Relaxed surfaces of AgIn3P2Se2 (P-4m2)

Miller indices refer to the conventional cell with roughly a = 4.2 Å, c = 12.3 Å. A slab's termination, or an adsorbate's site, needn't be the most stable one. Unless it was free, the lattice is the bulk crystal's, which may come from another functional.

A (001) slab (4 Ag, 12 In, 8 P and 8 Se atoms), relaxed in r2SCAN+rVV10 with the first 18 atoms held:
32
Lattice="5.9047 0 0 0 5.9047 0 0 0 38.7437" pbc="T T F"
In 0 0 13.286
In 2.952 2.952 13.286
P 4.429 1.476 14.752
P 1.476 4.429 14.752
In 2.952 0 16.21
In 0 2.952 16.21
Se 1.476 1.476 17.772
Se 4.429 4.429 17.772
Ag 0 0 19.372
Ag 2.952 2.952 19.372
Se 4.429 1.476 20.971
Se 1.476 4.429 20.971
In 2.952 0 22.533
In 0 2.952 22.533
P 1.476 1.476 23.991
P 4.429 4.429 23.991
In 0 0 25.458
In 2.952 2.952 25.458
Ag 0 0 8.525
Se 4.188 1.716 8.759
Se 1.716 4.188 8.759
In 2.952 0 10.345
In 0 2.952 10.345
P 1.465 1.465 11.819
P 4.439 4.439 11.819
P 4.418 1.487 26.925
P 1.487 4.418 26.925
In 2.952 0 28.399
In 0 2.952 28.399
Se 1.236 1.236 29.985
Se 4.669 4.669 29.985
Ag 2.952 2.952 30.219
